Relaxed structures: amorphous Si92Ca8 oxide

A learned potential made each cell by melting and quenching, and DFT then relaxed it at 0 K.

A cell of the glass, with its volume free (Ca3O67Si32), relaxed in r2SCAN+rVV10:
102
Lattice="11.4579 0 0 0 11.4579 0 0 0 11.4579" pbc="T T T"
O 7.029 9.836 0.023
O 3.047 4.196 0.164
O 0.032 10.287 0.255
O 5.124 2.639 0.505
O 2.512 1.753 0.59
O 4.832 6.016 0.783
O 7.66 2.999 1.242
O 4.583 9.126 1.168
Si 11.217 4.83 1.337
O 6.763 7.677 1.34
Si 6.219 9.193 1.284
O 0.476 3.383 1.355
Si 6.251 2.249 1.535
O 6.626 0.69 1.553
O 2.198 10.144 1.648
Si 1.417 2.124 1.734
Si 0.66 10.663 1.679
O 9.661 4.609 1.78
O 2.426 7.483 1.779
O 0.533 0.805 1.89
Si 5.966 6.394 1.889
Si 3.204 8.93 2.02
O 7.097 5.298 2.148
Si 8.199 4.138 2.268
O 0.385 5.868 2.386
O 8.948 11.183 2.596
O 6.603 9.928 2.693
Si 7.368 11.359 2.774
O 11.249 10.014 2.851
O 5.688 2.667 3.027
Si 1.585 6.733 2.982
O 2.301 2.421 3.051
O 5.178 6.749 3.253
O 3.476 8.918 3.607
Si 9.974 10.514 3.72
O 8.008 3.454 3.804
O 2.525 5.718 3.832
O 1.084 7.862 4.014
O 7.152 0.827 4.135
Si 6.77 2.41 4.21
O 9.294 9.357 4.523
Si 2.15 2.551 4.646
O 10.383 0.301 4.717
Si 2.259 8.752 4.721
Si 5.586 6.833 4.827
O 0.645 3.046 4.933
O 1.753 10.285 4.894
O 7.079 6.322 5.006
O 3.214 3.648 5.194
O 10.133 4.917 5.208
Si 3.055 5.254 5.27
O 2.488 1.2 5.422
O 5.6 8.349 5.438
O 4.49 5.91 5.641
O 6.225 2.801 5.694
Si 10.885 3.678 5.796
Ca 8.091 8.237 5.772
O 4.303 10.743 5.794
Si 2.723 11.133 5.87
O 9.783 2.472 6.1
Ca 8.174 4.806 6.069
O 2.807 8.144 6.055
Si 10.081 0.864 6.186
Si 5.2 9.562 6.501
O 2.093 5.575 6.561
O 6.756 10.174 6.63
O 8.824 0.18 6.921
O 11.35 0.623 7.144
Si 5.634 2.392 7.187
O 0.028 4.003 7.297
O 4.061 2.066 7.371
O 2.208 10.818 7.375
O 8.533 6.741 7.495
Si 7.419 11.294 7.6
O 6.498 1.157 7.71
Si 1.299 4.828 7.777
Ca 3.599 7.31 7.845
O 4.743 9.091 7.925
O 5.993 3.729 8.05
O 5.936 6.432 7.997
Si 0.984 0.044 8.161
O 2.388 3.835 8.435
Si 2.967 2.334 8.564
Si 7.476 6.802 8.661
O 1.715 1.347 8.815
O 0.923 5.989 8.839
Si 5.895 5.067 8.932
O 7.623 10.734 9.092
O 0.288 10.438 9.159
O 7.402 8.125 9.547
O 7.332 5.426 9.63
O 4.545 5.231 9.778
O 3.885 2.296 9.875
Si 7.901 9.543 10.142
O 0.325 8.036 10.343
O 9.51 9.425 10.309
Si 0.911 6.532 10.377
Si 11.124 9.535 10.363
O 2.539 6.584 10.711
Si 3.737 5.573 11.162
O 0.039 5.538 11.329
Si 3.628 2.692 11.401
